Relaxed structures: amorphous Si77Al18Ba5 oxide

A learned potential made each cell by melting and quenching, and DFT then relaxed it at 0 K.

A cell of the glass, with its volume free (Al6Ba2O65Si27), relaxed in r2SCAN+rVV10:
100
Lattice="11.4978 0 0 0 11.4978 0 0 0 11.4978" pbc="T T T"
O 9.873 4.104 0.247
Si 5.913 0.457 0.34
Si 8.39 4.877 0.28
O 10.349 1.441 0.423
O 6.817 7.602 0.546
O 4.75 4.363 0.639
Si 4.134 5.84 0.925
O 7.386 0.658 0.993
O 0.223 10.787 1.21
O 4.873 0.029 1.478
O 2.584 5.93 1.529
Si 10.858 0.574 1.69
O 7.892 5.354 1.725
O 1.458 8.447 1.684
Al 6.911 6.746 2.027
O 5.062 6.397 2.202
Si 1.212 9.978 2.212
Si 8.088 0.993 2.404
O 4.569 9.016 2.375
O 2.604 10.753 2.411
O 9.5 0.192 2.478
O 8.352 2.612 2.545
Si 1.775 7.042 2.457
O 0.299 6.369 2.617
Si 4.203 10.557 2.558
O 0.338 1.453 2.657
Al 4.378 7.622 3.354
O 0.663 3.944 3.488
O 9.735 4.877 3.523
O 7.255 7.492 3.539
O 7.168 0.533 3.632
O 0.448 10.02 3.645
Si 11.286 5.291 3.723
O 2.706 7.289 3.728
Si 8.96 3.456 3.795
Si 0.21 2.434 3.929
O 4.737 11.029 4.031
O 10.152 2.511 4.403
Si 6.239 11.194 4.633
O 7.815 3.671 4.919
O 5.093 7.812 4.93
Si 6.699 8.14 4.887
O 6.895 9.746 4.932
O 1.093 2.067 5.216
O 0.118 5.931 5.173
Si 0.746 10.06 5.223
O 0.922 8.459 5.621
O 2.107 10.795 5.692
O 9.831 7.672 5.805
O 6.113 0.517 6.01
Si 11.387 7.273 6.049
O 11.008 10.667 6.067
O 7.274 7.514 6.273
Si 8.081 3.955 6.497
Al 1.311 3.079 6.574
O 8.839 5.368 6.619
O 1.965 4.68 6.695
Si 8.703 6.975 6.772
Ba 3.482 8.639 6.801
O 8.999 2.746 7.042
Al 2.355 0.25 7.204
O 4.234 3.874 7.344
O 6.765 3.992 7.388
Si 5.543 0.285 7.504
O 4.005 11.278 7.489
O 0.102 7.153 7.658
Si 11.089 10.811 7.707
O 2.148 1.951 7.755
O 11.471 3.064 7.866
Si 3.063 4.875 7.874
O 10.265 0.661 8.061
Si 10.044 2.243 8.125
Si 5.517 3.326 8.141
O 5.663 1.723 8.231
O 3.643 6.363 8.225
O 6.423 10.614 8.202
O 1.133 10.955 8.166
O 9.084 7.33 8.296
O 10.428 9.521 8.37
Si 10.551 7.941 8.74
Al 1.357 2.872 9.105
O 2.319 4.314 9.233
O 4.867 8.744 9.23
Al 4.689 6.998 9.55
Si 6.168 9.705 9.54
O 9.564 2.597 9.63
O 5.275 3.871 9.634
O 6.311 6.447 9.64
O 7.465 8.785 9.891
O 11.064 7.654 10.184
O 0.483 2.941 10.593
Si 7.355 7.267 10.556
O 5.903 10.823 10.698
O 8.587 6.172 10.796
Si 10.416 2.745 11
Ba 0.761 5.801 10.973
Si 5.709 3.488 11.134
O 3.914 6.655 11.069
O 5.427 1.914 11.325
O 7.289 3.792 11.267

A cell of the glass, with its volume free (Al6Ba2O65Si27), relaxed in r2SCAN+rVV10:
100
Lattice="11.5322 0 0 0 11.5322 0 0 0 11.5322" pbc="T T T"
Al 6.306 3.619 0.185
Si 5.042 10.144 0.152
O 8.045 0.383 0.262
O 0.583 2.043 0.266
Si 9.332 10.97 0.335
O 1.488 9.647 0.378
O 4.58 8.631 0.56
Si 1.106 8.115 0.806
O 7 6.851 1.062
Ba 2.361 4.682 1.307
O 6.217 2.328 1.403
O 5.818 10.845 1.363
Al 6.83 0.68 1.473
O 5.465 4.638 1.499
O 2.448 7.463 1.597
O 11.321 7.943 1.616
Si 11.509 2.36 1.748
O 9.883 2.019 1.77
Si 3.917 8.1 1.923
O 9.696 10.901 1.966
O 0.367 3.823 2.16
Si 6.119 6.025 2.168
O 4.826 6.914 2.579
Si 9.398 0.805 2.731
O 0.581 1.137 2.693
Ba 9.256 8.105 2.745
Al 5.285 3.15 2.767
O 3.564 2.671 2.946
O 3.845 9.339 2.915
O 7.784 0.77 3.043
O 7.291 5.778 3.279
O 3.162 0.145 3.915
O 5.524 1.577 3.892
Si 3.873 1.584 4.138
O 5.451 4.309 4.088
Si 0.144 0.979 4.247
O 10.028 0.98 4.197
Si 3.39 10.096 4.245
O 7.772 3.239 4.313
Si 6.983 4.636 4.488
O 11.03 8.5 4.538
Al 7.182 1.624 4.576
O 2.093 9.306 4.787
O 0.814 2.266 4.97
O 0.451 11.131 4.964
Si 0.549 9.542 5.278
O 4.637 10.045 5.299
O 3.697 2.044 5.679
O 7.306 5.382 5.848
O 8.705 7.96 6.077
O 7.325 1.016 6.178
Al 10.447 7.912 6.192
Si 0.66 2.507 6.563
Al 7.576 6.844 6.647
O 10.697 6.27 6.765
O 0.057 9.165 6.772
O 10.733 1.897 6.893
Si 4.445 10.073 6.909
O 0.697 4.067 7.038
Si 3.34 1.503 7.175
O 3.296 8.976 7.181
O 1.738 1.568 7.311
O 3.937 0.012 7.367
Si 7.288 1.379 7.746
Si 11.075 5.044 7.713
O 5.792 9.621 7.676
O 6.479 6.998 7.923
O 6.41 2.718 7.966
O 9.852 4.021 8.099
Si 10.063 2.417 8.269
O 3.868 2.468 8.338
O 4.941 4.858 8.345
O 1.425 7.573 8.447
O 8.7 1.654 8.472
Si 2.854 8.285 8.559
O 6.75 0.18 8.685
Si 5.16 3.319 8.793
Si 5.332 6.348 8.831
O 3.978 7.205 8.947
Si 6.677 10.134 8.943
O 8.126 9.356 9.026
O 11.491 5.631 9.185
O 11.12 2.044 9.439
Si 0.323 7.161 9.547
O 10.566 8.186 9.524
O 2.764 9.46 9.643
Si 9.071 8.527 10.07
O 1.455 0.181 10.181
O 5.9 6.272 10.349
O 5.315 3.215 10.39
O 8.457 7.072 10.427
O 5.93 9.901 10.352
Si 0.158 1.065 10.579
Si 2.319 10.488 10.788
O 10.55 0 11.001
O 1.063 7.154 10.995
Si 7.313 6.185 11.119
O 7.666 4.63 11.341
O 3.712 11.047 11.397
O 9.103 9.405 11.455

A cell of the glass, with its volume free (Al6Ba2O65Si27), relaxed in r2SCAN+rVV10:
100
Lattice="11.1806 0 0 0 11.1806 0 0 0 11.1806" pbc="T T T"
O 8.975 9.143 0.111
O 0.55 4.595 0.285
Si 5.799 0.517 0.356
O 4.212 8.149 0.459
Si 0.096 6.222 0.619
O 6.751 10.441 0.614
Si 8.372 10.544 0.599
Al 3.39 9.806 0.809
O 4.02 4.562 0.899
O 5.694 1.648 1.484
Ba 0.97 2.1 1.47
O 2.531 11.157 1.901
O 0.079 6.576 2.14
Al 4.854 7.741 2.078
O 8.753 10.936 2.1
O 6.55 7.547 2.303
O 4.286 9.549 2.431
Si 3.915 4.689 2.494
O 4.237 6.224 2.878
O 2.436 4.142 2.969
Si 5.522 2.049 3.057
O 8.874 8.531 3.126
O 4.955 3.608 3.18
Si 3.504 10.863 3.155
O 8.582 5.968 3.312
Si 7.772 7.344 3.33
Al 10.327 5.907 3.474
Si 8.616 10.086 3.46
O 4.38 0.979 3.558
O 11.066 4.282 3.572
O 6.907 1.952 3.81
O 7.098 10.137 4.145
Si 1.342 4.093 4.221
O 9.82 10.743 4.285
O 2.78 10.313 4.483
O 2.267 7.697 4.741
O 1.405 2.562 4.781
O 7.087 7.639 4.847
O 4.728 8.591 4.83
O 10.875 6.775 4.869
Si 6.294 9.063 5.094
O 1.768 5.215 5.314
Si 3.163 8.944 5.252
Al 7.191 1.91 5.525
Si 1.147 6.744 5.49
Ba 5.351 5.493 5.644
Si 9.853 0.048 5.826
O 8.68 1.128 6.041
O 7.388 3.651 6.006
O 0.218 0.549 6.07
O 5.626 1.382 6.148
Si 1.325 1.731 6.199
O 2.862 1.299 6.516
O 6.169 9.738 6.545
O 9.52 9.79 6.588
O 4.253 3.608 6.687
Si 4.308 2.035 6.775
O 2.932 9.119 6.827
O 1.136 7.196 7.041
O 0.761 2.712 7.36
Si 7.916 3.864 7.502
O 9.513 3.815 7.634
O 6.59 7.542 7.7
Si 1.982 8.288 7.893
Si 6.301 9.133 8.041
O 7.285 5.191 8.171
Si 9.198 9.734 8.162
O 7.277 2.635 8.367
Si 10.885 3.391 8.353
O 4.617 1.665 8.489
O 0.944 9.335 8.598
O 7.64 9.858 8.61
O 9.844 11.175 8.573
O 0.38 4.755 8.883
O 2.931 7.539 8.907
O 9.7 8.392 8.936
Si 6.697 6.482 8.952
O 2.225 0.304 9.113
O 5.129 9.197 9.113
Si 5.962 2.39 9.211
O 10.538 2.359 9.604
O 5.271 6.351 9.638
Al 3.561 1.008 9.823
O 2.84 4.71 9.772
Si 1.35 10.333 9.811
Si 10.128 0.816 9.902
Al 4.316 7.802 9.888
O 5.341 3.676 9.953
Si 1.351 5.197 10.084
O 7.677 7.116 10.056
O 6.363 1.253 10.24
Si 9.083 7.829 10.34
O 0.188 0.038 10.619
Si 3.888 3.858 10.652
O 1.233 6.71 10.699
O 3.199 2.389 10.841
O 8.909 0.666 10.945
O 2.075 9.51 10.947
O 9.898 6.667 11.083
O 4.334 11.115 11.074

A cell of the glass, with its volume free (Al6BaO64Si27), relaxed in r2SCAN+rVV10:
98
Lattice="11.1889 0 0 0 11.1889 0 0 0 11.1889" pbc="T T T"
Si 4.684 4.679 0.055
O 5.16 6.23 0.316
O 0.698 11.055 0.301
O 3.111 4.695 0.413
O 7.918 1.979 0.523
O 0.605 4.254 0.464
O 8.89 4.486 0.792
Si 9.31 6.06 0.798
Si 9.212 2.877 0.95
O 5.428 3.536 0.863
O 8.173 7.255 0.952
Al 6.207 10.275 0.956
O 10.089 9.113 1.077
O 5.5 8.72 1.305
Si 1.882 4.476 1.429
Al 6.452 2.289 1.457
O 7.825 9.986 1.479
O 5.641 0.682 1.574
Si 5.023 7.224 1.572
Si 2.977 9.292 1.55
Si 8.676 8.648 1.721
Al 0.161 10.124 1.735
O 3.416 7.693 1.903
O 1.414 8.883 1.991
O 10.207 6.331 2.187
O 9.858 2.418 2.346
O 2.112 3.148 2.332
O 1.605 5.724 2.367
O 3.509 10.401 2.516
Al 1.819 7.321 2.813
O 7.167 2.969 2.894
O 5.461 6.354 2.856
Al 4.65 0.389 3.065
O 10.995 11.086 3.053
O 8.754 8.156 3.294
O 8.176 5.471 3.419
Al 9.939 1.118 3.54
Si 9.287 6.626 3.536
O 3.969 1.826 3.685
Si 2.994 3.069 3.692
O 3.779 4.487 3.808
Si 7.56 4.068 3.958
O 5.861 10.86 4.035
Si 5.047 5.432 4.125
O 8.433 0.588 4.196
O 1.721 7.768 4.449
O 6.221 4.516 4.733
Si 7.1 0.106 4.92
O 1.935 2.973 4.946
O 8.662 3.571 5.05
O 9.975 6.584 5.028
O 10.656 1.752 5.216
O 4.693 6.493 5.269
O 6.615 1.333 5.922
O 7.389 10.034 5.923
Si 0.836 2.501 5.974
Si 2.132 7.913 5.961
Si 9.612 2.839 6.07
O 3.403 8.933 6.25
O 7.772 7.328 6.435
Si 9.431 7.131 6.466
O 10.966 3.621 6.569
O 2.567 6.478 6.651
Si 4.165 6.172 6.754
O 9.623 8.748 6.797
Si 7.984 8.917 6.863
O 0.963 8.43 6.98
O 1.47 1.659 7.201
O 4.36 4.635 7.151
O 8.743 2.189 7.267
Si 7.135 1.804 7.356
O 9.875 6.251 7.741
O 4.876 7.287 7.718
Si 4.099 8.726 7.716
O 6.278 3.032 7.93
O 5.031 9.977 8.107
Si 4.811 3.599 8.3
O 7.062 0.592 8.43
O 3.746 2.367 8.371
O 7.554 9.258 8.406
Si 2.282 1.741 8.624
Si 1.303 8.305 8.565
O 2.894 8.534 8.784
Si 6.41 10.346 8.854
Si 10.657 6.002 9.143
O 0.829 6.875 9.127
O 10.904 4.418 9.198
O 2.386 0.28 9.305
O 0.677 9.501 9.485
O 1.454 2.605 9.7
O 4.864 4.424 9.661
Si 0.228 3.411 10.339
O 6.361 10.417 10.429
Si 1.697 10.461 10.373
O 9.926 6.412 10.527
Ba 9.23 11.056 10.451
O 10.212 2.439 10.849
O 2.911 9.694 11.176

A cell of the glass, with its volume free (Al6Ba2O63Si26), relaxed in r2SCAN+rVV10:
97
Lattice="11.5012 0 0 0 11.5012 0 0 0 11.5012" pbc="T T T"
Si 11.271 7.252 0.041
O 10.065 10.473 0.017
Si 3.733 8.123 0.139
Si 2.726 10.813 0.086
Si 8.745 11.322 0.135
Si 8.865 2.868 0.429
O 10.372 3.517 0.371
O 0.243 5.784 0.581
O 9.073 1.31 0.714
O 1.312 10.643 0.752
O 4.945 8.687 1.113
O 7.626 10.694 1.146
O 2.588 7.66 1.244
Al 11.247 10.011 1.178
Si 11.248 4.476 1.35
O 11.087 8.244 1.288
O 3.868 11.128 1.286
O 8.066 3.625 1.652
Ba 5.071 2.439 2.07
Si 4.62 9.938 2.092
O 1.004 3.813 2.167
O 10.16 4.959 2.5
O 10.901 10.761 2.726
Si 7.358 10.916 2.709
Si 2.82 7.799 2.821
O 7.317 1.023 3.038
Si 8.823 4.147 3.009
O 5.809 10.476 2.98
O 4.023 6.854 3.236
O 3.517 9.321 3.185
O 0.305 1.715 3.469
O 5.157 4.536 3.525
O 8.345 10.078 3.626
Si 0.988 3.161 3.695
Si 0.203 0.143 3.769
O 1.575 8.048 3.828
O 9.125 2.79 3.863
O 8.027 5.235 3.874
O 1.666 11.114 4.075
Si 4.32 5.684 4.291
Si 7.862 1.852 4.381
O 2.417 2.999 4.509
Ba 10.652 6.738 4.496
Al 2.267 9.599 4.511
O 0.062 4.127 4.593
O 6.708 2.878 4.775
Al 6.612 4.644 4.751
O 2.867 5.432 4.967
Al 9.042 10.715 5.051
O 10.765 11.412 5.183
O 8.28 0.728 5.428
O 5.458 5.967 5.436
Si 2.755 4.024 5.85
O 9.103 9.413 6.208
O 2.537 9.503 6.172
Al 11.337 3.742 6.314
O 10.011 4.926 6.49
O 4.206 3.921 6.562
O 7.232 4.911 6.592
O 10.893 2.122 6.703
Si 11.043 0.554 6.768
O 1.484 4.034 6.827
O 1.027 0.045 7.089
Al 5.444 5.101 7.123
Si 8.671 5.043 7.382
Si 2.107 10.388 7.442
Si 8.943 10.022 7.703
O 9.975 11.304 7.726
O 7.42 10.562 7.923
O 3.382 11.171 8.027
O 4.95 6.364 8.175
O 8.764 6.452 8.194
O 11.288 7.308 8.256
O 8.648 3.822 8.425
O 7.158 1.645 8.492
O 1.427 9.38 8.512
O 2.406 6.881 8.629
O 9.293 8.937 8.838
O 4.027 2.141 8.862
O 5.982 3.915 8.906
Si 6.957 0.137 9.041
Si 9.806 7.415 8.975
Si 1.172 7.855 8.958
Si 7.41 3.092 9.139
Si 3.95 0.578 9.227
Si 3.767 6.225 9.23
O 5.431 11.471 9.546
O 3.54 4.654 9.578
Si 4.564 3.404 9.751
O 7.989 11.452 10.241
O 2.939 0.475 10.504
O 4.145 6.964 10.647
O 9.968 7.039 10.553
O 0.926 7.827 10.557
O 7.887 3.051 10.677
O 3.217 9.432 10.859
O 4.925 2.999 11.228

A cell of the glass, with its volume free (Al8BaO67Si27), relaxed in r2SCAN+rVV10:
103
Lattice="11.425 0 0 0 11.425 0 0 0 11.425" pbc="T T T"
O 6.138 4.596 0.232
Si 2.503 4.991 0.233
O 0.588 9.037 0.326
O 7.296 2.268 0.423
Si 7.642 0.698 0.64
O 2.462 1.533 0.565
Si 5.269 5.915 0.641
O 9.258 0.835 0.879
O 4.804 2.446 0.893
Si 10.089 2.293 0.975
O 8.387 5.977 0.992
Si 6.218 3.237 1.072
O 3.819 5.397 1.097
O 1.557 4.124 1.163
O 0.08 1.761 1.548
O 9.504 3.55 1.762
Al 1.615 2.524 1.869
O 6.016 6.647 1.889
O 6.923 0.059 1.952
Al 0.596 8.891 2.034
Si 7.595 6.64 2.197
O 8.103 8.175 2.42
O 6.412 3.527 2.634
O 10.444 9.608 2.852
O 1.36 10.347 3.029
O 1.435 7.836 3.063
Al 9.777 4.423 3.215
O 2.341 2.55 3.435
O 8.034 5.581 3.408
Si 8.951 9.05 3.472
Si 6.986 11.419 3.595
O 10.617 5.882 3.669
O 4.177 8.581 3.735
Al 2.516 8.938 3.832
O 8.256 10.419 3.923
Si 11.414 10.61 3.903
O 7.176 1.523 4.107
Si 6.324 2.899 4.134
O 10.87 0.64 4.155
O 10.144 3.192 4.345
O 5.724 10.839 4.362
O 4.779 2.725 4.502
O 9.331 8.055 4.663
Si 3.183 2.842 4.766
Si 7.573 5.474 5.034
Si 10.118 6.634 4.995
Al 4.772 9.577 4.983
Si 10.437 1.883 5.194
O 7.02 3.963 5.151
O 0.118 9.726 5.233
O 6.559 6.65 5.314
O 2.791 4.23 5.525
O 2.997 9.945 5.462
O 9.011 5.688 5.756
O 2.913 1.68 5.905
O 11.245 7.15 6.029
O 9.241 1.428 6.136
O 0.332 2.094 6.156
O 4.006 6.357 6.465
Si 11.391 8.684 6.495
O 5.388 8.923 6.608
Al 5.55 7.037 6.653
Si 1.639 1.562 6.882
Si 3.112 5.108 6.872
Si 2.385 10.059 6.986
O 1.398 8.821 7.216
O 1.551 11.414 7.301
O 10.157 9.219 7.361
O 1.865 5.564 7.743
Al 9.247 1.7 7.847
O 3.94 4.014 7.901
Si 5.135 9.713 8.089
O 3.541 9.959 8.1
O 6.212 6.574 8.172
O 1.904 2.338 8.327
O 9.892 3.212 8.322
O 5.801 11.156 8.299
O 10.268 0.326 8.461
Si 9.738 10.225 8.545
O 8.137 10.202 8.637
O 7.739 1.438 8.661
Si 3.257 3.02 8.928
Si 7.187 0.029 9.112
Al 1.141 6.025 9.24
O 0.38 7.59 9.317
O 5.653 8.814 9.299
Si 6.225 7.314 9.577
O 4.048 1.77 9.704
Si 10.246 3.915 9.7
O 0.23 4.638 9.711
O 10.411 9.697 9.941
O 9.126 5.038 10.119
O 7.716 7.306 10.214
Ba 0.534 0.422 10.503
O 3.089 3.704 10.533
Si 11.142 8.349 10.538
O 2.138 6.162 10.685
O 5.206 6.789 10.728
O 10.316 2.68 10.823
O 7.124 11.329 10.754
Si 8.844 6.387 10.925
Si 3.679 2.22 11.239
O 10.094 7.36 11.259
